Relaxed crystal structures

CuSnP (P63/mmc), relaxed in r2SCAN+rVV10:
{"group": "P6_3/mmc", "cell": {"a": 3.944, "c": 8.296}, "sites": [["Cu", "2c", "1/3", "2/3", 0.25], ["Sn", "2a", 0, 0, 0], ["P", "2d", "1/3", "2/3", 0.75]]}

CuSnP (R-3m), relaxed in r2SCAN+rVV10:
{"group": "R-3m", "cell": {"a": 3.899, "c": 25.72}, "sites": [["Cu", "6c", 0, 0, 0.3084], ["Sn", "6c", 0, 0, 0.1212], ["P", "6c", 0, 0, 0.3974]]}

CuSnP (P4/nmm), relaxed in r2SCAN+rVV10:
{"group": "P4/nmm", "origin": 1, "cell": {"a": 3.64, "c": 8.362}, "sites": [["Cu", "2a", 0, 0, 0], ["Sn", "2c", 0, 0.5, 0.6648], ["P", "2c", 0, 0.5, 0.1914]]}

CuSnP (Cmcm), relaxed in r2SCAN+rVV10:
{"group": "Cmcm", "cell": {"a": 3.81, "b": 15.792, "c": 4.198}, "sites": [["Cu", "4c", 0, 0.724, 0.25], ["Sn", "4c", 0, 0.9413, 0.25], ["P", "4c", 0, 0.3336, 0.25]]}

CuSnP (Pnma), relaxed in r2SCAN+rVV10:
{"group": "Pnma", "cell": {"a": 6.352, "b": 3.899, "c": 9.815}, "sites": [["Cu", "4c", 0.0623, 0.25, 0.0729], ["Sn", "4c", 0.4625, 0.25, 0.1702], ["P", "4c", 0.2306, 0.25, 0.5304]]}

CuSnP (P-3m1), relaxed in r2SCAN+rVV10:
{"group": "P-3m1", "cell": {"a": 3.901, "c": 101.208}, "sites": [["P", "1a", 0, 0, 0], ["P", "2d", "2/3", "1/3", 0.0305], ["P", "2d", "1/3", "2/3", 0.0611], ["P", "2c", 0, 0, 0.0917], ["P", "2d", "2/3", "1/3", 0.1222], ["P", "2d", "1/3", "2/3", 0.1525], ["P", "2c", 0, 0, 0.1836], ["Cu", "2d", "2/3", "1/3", 0.0074], ["Cu", "2c", 0, 0, 0.0232], ["Cu", "2d", "1/3", "2/3", 0.0379], ["Cu", "2d", "2/3", "1/3", 0.0537], ["Cu", "2c", 0, 0, 0.0685], ["Cu", "2d", "1/3", "2/3", 0.0843], ["Cu", "2d", "2/3", "1/3", 0.099], ["Cu", "2c", 0, 0, 0.1148], ["Cu", "2d", "1/3", "2/3", 0.1295], ["Cu", "2d", "2/3", "1/3", 0.1455], ["Cu", "2c", 0, 0, 0.1606], ["Cu", "2d", "1/3", "2/3", 0.1752], ["Sn", "2d", "2/3", "1/3", 0.1989], ["P", "2d", "1/3", "2/3", 0.2174], ["Sn", "2c", 0, 0, 0.2312], ["Sn", "2d", "2/3", "1/3", 0.2535], ["Sn", "2d", "1/3", "2/3", 0.273], ["Sn", "2c", 0, 0, 0.2933], ["Sn", "2d", "2/3", "1/3", 0.3127], ["Sn", "2d", "1/3", "2/3", 0.3347], ["P", "2c", 0, 0, 0.3491], ["Sn", "2d", "2/3", "1/3", 0.3665], ["P", "2d", "1/3", "2/3", 0.3823], ["Sn", "2c", 0, 0, 0.3977], ["P", "2d", "2/3", "1/3", 0.4159], ["Sn", "2d", "1/3", "2/3", 0.4296], ["Sn", "2c", 0, 0, 0.4526], ["P", "2d", "2/3", "1/3", 0.4665], ["Sn", "2d", "1/3", "2/3", 0.4844], ["P", "1b", 0, 0, 0.5]]}

CuSnP (P63mc), relaxed in r2SCAN+rVV10:
{"group": "P6_3mc", "cell": {"a": 3.987, "c": 8.677}, "sites": [["P", "2a", 0, 0, 0], ["Sn", "2b", "1/3", "2/3", 0.2035], ["Cu", "2b", "1/3", "2/3", 0.5185]]}

CuSnP (P3m1), relaxed in r2SCAN+rVV10:
{"group": "P3m1", "cell": {"a": 3.771, "c": 5.051}, "sites": [["P", "1a", 0, 0, 0], ["Sn", "1b", "1/3", "2/3", 0.3072], ["Cu", "1b", "1/3", "2/3", 0.801]]}

CuSnP (C2/m), relaxed in r2SCAN+rVV10:
{"group": "C2/m", "cell": {"a": 11.565, "b": 3.907, "c": 6.366, "beta": 121.14}, "sites": [["Cu", "4i", 0.3173, 0, -0.0031], ["Sn", "4i", 0.4195, 0, 0.6922], ["P", "4i", 0.219, 0, 0.2397]]}

CuSnP (P-3m1), relaxed in r2SCAN+rVV10:
{"group": "P-3m1", "cell": {"a": 3.895, "c": 91.422}, "sites": [["P", "1a", 0, 0, 0], ["P", "2d", "2/3", "1/3", 0.0339], ["P", "2d", "1/3", "2/3", 0.0677], ["P", "2c", 0, 0, 0.1014], ["P", "2d", "2/3", "1/3", 0.136], ["Cu", "2d", "2/3", "1/3", 0.0082], ["Cu", "2c", 0, 0, 0.0256], ["Cu", "2d", "1/3", "2/3", 0.042], ["Cu", "2d", "2/3", "1/3", 0.0596], ["Cu", "2c", 0, 0, 0.076], ["Cu", "2d", "1/3", "2/3", 0.0935], ["Cu", "2d", "2/3", "1/3", 0.1106], ["Cu", "2c", 0, 0, 0.1265], ["Sn", "2d", "1/3", "2/3", 0.1532], ["P", "2c", 0, 0, 0.1728], ["Sn", "2d", "2/3", "1/3", 0.1885], ["P", "2d", "1/3", "2/3", 0.2096], ["Sn", "2c", 0, 0, 0.2246], ["Sn", "2d", "2/3", "1/3", 0.2501], ["P", "2d", "1/3", "2/3", 0.2658], ["Sn", "2c", 0, 0, 0.2853], ["P", "2d", "2/3", "1/3", 0.3024], ["Sn", "2d", "1/3", "2/3", 0.3203], ["P", "2c", 0, 0, 0.3376], ["Sn", "2d", "2/3", "1/3", 0.3558], ["Cu", "2d", "1/3", "2/3", 0.3726], ["Sn", "2c", 0, 0, 0.3869], ["Cu", "2d", "1/3", "2/3", 0.4013], ["Sn", "2d", "2/3", "1/3", 0.4157], ["Cu", "2d", "1/3", "2/3", 0.43], ["Sn", "2c", 0, 0, 0.4467], ["P", "2d", "2/3", "1/3", 0.4652], ["Sn", "2d", "1/3", "2/3", 0.4824], ["P", "1b", 0, 0, 0.5]]}

CuSnP (P-3m1), relaxed in r2SCAN+rVV10:
{"group": "P-3m1", "cell": {"a": 3.87, "c": 103.187}, "sites": [["P", "1a", 0, 0, 0], ["P", "2d", "2/3", "1/3", 0.0302], ["P", "2d", "1/3", "2/3", 0.0603], ["P", "2c", 0, 0, 0.0905], ["P", "2d", "2/3", "1/3", 0.1206], ["P", "2d", "1/3", "2/3", 0.1505], ["P", "2c", 0, 0, 0.1814], ["Cu", "2d", "2/3", "1/3", 0.0074], ["Cu", "2c", 0, 0, 0.0228], ["Cu", "2d", "1/3", "2/3", 0.0376], ["Cu", "2d", "2/3", "1/3", 0.0529], ["Cu", "2c", 0, 0, 0.0677], ["Cu", "2d", "1/3", "2/3", 0.0831], ["Cu", "2d", "2/3", "1/3", 0.0978], ["Cu", "2c", 0, 0, 0.1132], ["Cu", "2d", "1/3", "2/3", 0.128], ["Cu", "2d", "2/3", "1/3", 0.1435], ["Cu", "2c", 0, 0, 0.1587], ["Cu", "2d", "1/3", "2/3", 0.1727], ["Sn", "2d", "2/3", "1/3", 0.1961], ["Sn", "2d", "1/3", "2/3", 0.219], ["P", "2c", 0, 0, 0.2336], ["Sn", "2d", "2/3", "1/3", 0.2503], ["Sn", "2d", "1/3", "2/3", 0.2719], ["P", "2c", 0, 0, 0.288], ["Sn", "2d", "2/3", "1/3", 0.3032], ["Sn", "2d", "1/3", "2/3", 0.3252], ["P", "2c", 0, 0, 0.3406], ["Sn", "2d", "2/3", "1/3", 0.3564], ["Sn", "2d", "1/3", "2/3", 0.3782], ["P", "2c", 0, 0, 0.3939], ["Sn", "2d", "2/3", "1/3", 0.4094], ["Sn", "2d", "1/3", "2/3", 0.4313], ["P", "2c", 0, 0, 0.4469], ["Sn", "2d", "2/3", "1/3", 0.4625], ["Sn", "2d", "1/3", "2/3", 0.4844], ["P", "1b", 0, 0, 0.5]]}

CuSnP (Pnma), relaxed in r2SCAN+rVV10:
{"group": "Pnma", "cell": {"a": 12.162, "b": 3.863, "c": 5.014}, "sites": [["Cu", "4c", 0.0539, 0.25, 0.0817], ["Sn", "4c", 0.1479, 0.25, 0.5381], ["P", "4c", 0.8582, 0.25, 0.1005]]}

CuSnP (P3m1), relaxed in r2SCAN+rVV10:
{"group": "P3m1", "cell": {"a": 3.903, "c": 101.424}, "sites": [["P", "1a", 0, 0, 0], ["P", "1c", "2/3", "1/3", 0.0305], ["P", "1b", "1/3", "2/3", 0.0609], ["P", "1a", 0, 0, 0.0914], ["P", "1c", "2/3", "1/3", 0.1219], ["P", "1b", "1/3", "2/3", 0.1521], ["P", "1a", 0, 0, 0.1832], ["P", "1b", "1/3", "2/3", 0.9695], ["P", "1c", "2/3", "1/3", 0.9391], ["P", "1a", 0, 0, 0.9086], ["P", "1b", "1/3", "2/3", 0.8781], ["P", "1c", "2/3", "1/3", 0.8479], ["P", "1a", 0, 0, 0.8167], ["Cu", "1c", "2/3", "1/3", 0.0073], ["Cu", "1a", 0, 0, 0.0231], ["Cu", "1b", "1/3", "2/3", 0.0378], ["Cu", "1c", "2/3", "1/3", 0.0536], ["Cu", "1a", 0, 0, 0.0683], ["Cu", "1b", "1/3", "2/3", 0.0841], ["Cu", "1c", "2/3", "1/3", 0.0987], ["Cu", "1a", 0, 0, 0.1145], ["Cu", "1b", "1/3", "2/3", 0.1292], ["Cu", "1c", "2/3", "1/3", 0.1451], ["Cu", "1a", 0, 0, 0.1603], ["Cu", "1b", "1/3", "2/3", 0.1748], ["Cu", "1b", "1/3", "2/3", 0.9927], ["Cu", "1a", 0, 0, 0.9769], ["Cu", "1c", "2/3", "1/3", 0.9622], ["Cu", "1b", "1/3", "2/3", 0.9464], ["Cu", "1a", 0, 0, 0.9317], ["Cu", "1c", "2/3", "1/3", 0.9159], ["Cu", "1b", "1/3", "2/3", 0.9013], ["Cu", "1a", 0, 0, 0.8855], ["Cu", "1c", "2/3", "1/3", 0.8709], ["Cu", "1b", "1/3", "2/3", 0.8548], ["Cu", "1a", 0, 0, 0.8398], ["Cu", "1c", "2/3", "1/3", 0.8254], ["Sn", "1c", "2/3", "1/3", 0.1984], ["P", "1b", "1/3", "2/3", 0.2168], ["Sn", "1a", 0, 0, 0.2305], ["Sn", "1c", "2/3", "1/3", 0.2526], ["Sn", "1b", "1/3", "2/3", 0.2717], ["Sn", "1a", 0, 0, 0.2916], ["Sn", "1c", "2/3", "1/3", 0.3115], ["Sn", "1b", "1/3", "2/3", 0.3315], ["Sn", "1a", 0, 0, 0.3506], ["Sn", "1c", "2/3", "1/3", 0.372], ["P", "1b", "1/3", "2/3", 0.3873], ["Sn", "1a", 0, 0, 0.4033], ["P", "1c", "2/3", "1/3", 0.421], ["Sn", "1b", "1/3", "2/3", 0.435], ["Sn", "1a", 0, 0, 0.4579], ["P", "1c", "2/3", "1/3", 0.4723], ["Sn", "1b", "1/3", "2/3", 0.4893], ["P", "1a", 0, 0, 0.5065], ["Sn", "1c", "2/3", "1/3", 0.5208], ["Sn", "1b", "1/3", "2/3", 0.5438], ["P", "1a", 0, 0, 0.5582], ["Sn", "1c", "2/3", "1/3", 0.5753], ["P", "1b", "1/3", "2/3", 0.5924], ["Sn", "1a", 0, 0, 0.6068], ["Sn", "1c", "2/3", "1/3", 0.6298], ["P", "1b", "1/3", "2/3", 0.6442], ["Sn", "1a", 0, 0, 0.6613], ["P", "1c", "2/3", "1/3", 0.6784], ["Sn", "1b", "1/3", "2/3", 0.6929], ["Sn", "1a", 0, 0, 0.7158], ["P", "1c", "2/3", "1/3", 0.7305], ["Sn", "1b", "1/3", "2/3", 0.7472], ["P", "1a", 0, 0, 0.7648], ["Sn", "1c", "2/3", "1/3", 0.7788], ["Sn", "1b", "1/3", "2/3", 0.8021]]}

CuSnP (Pnma), relaxed in r2SCAN+rVV10:
{"group": "Pnma", "cell": {"a": 9.222, "b": 4.023, "c": 6.196}, "sites": [["Cu", "4c", 0.0257, 0.25, 0.114], ["Sn", "4c", 0.348, 0.25, 0.0528], ["P", "4c", 0.3369, 0.25, 0.6381]]}

CuSnP (R3m), relaxed in HSE06+D3:
{"group": "R3m", "cell": {"a": 3.871, "c": 99.426}, "sites": [["Cu", "3a", 0, 0, 0], ["Cu", "3a", 0, 0, 0.046], ["Cu", "3a", 0, 0, 0.0923], ["Cu", "3a", 0, 0, 0.3478], ["Cu", "3a", 0, 0, 0.3942], ["Cu", "3a", 0, 0, 0.4403], ["Cu", "3a", 0, 0, 0.6965], ["Cu", "3a", 0, 0, 0.7436], ["Sn", "3a", 0, 0, 0.1628], ["Sn", "3a", 0, 0, 0.2162], ["Sn", "3a", 0, 0, 0.2694], ["Sn", "3a", 0, 0, 0.5807], ["Sn", "3a", 0, 0, 0.6431], ["Sn", "3a", 0, 0, 0.797], ["Sn", "3a", 0, 0, 0.8521], ["Sn", "3a", 0, 0, 0.9546], ["P", "3a", 0, 0, 0.023], ["P", "3a", 0, 0, 0.1159], ["P", "3a", 0, 0, 0.3242], ["P", "3a", 0, 0, 0.4173], ["P", "3a", 0, 0, 0.4828], ["P", "3a", 0, 0, 0.5331], ["P", "3a", 0, 0, 0.72], ["P", "3a", 0, 0, 0.8997]]}

CuSnP (Pnma), relaxed in HSE06+D3:
{"group": "Pnma", "cell": {"a": 9.109, "b": 3.987, "c": 6.084}, "sites": [["Cu", "4c", 0.0269, 0.25, 0.1187], ["Sn", "4c", 0.352, 0.25, 0.0426], ["P", "4c", 0.3301, 0.25, 0.6289]]}
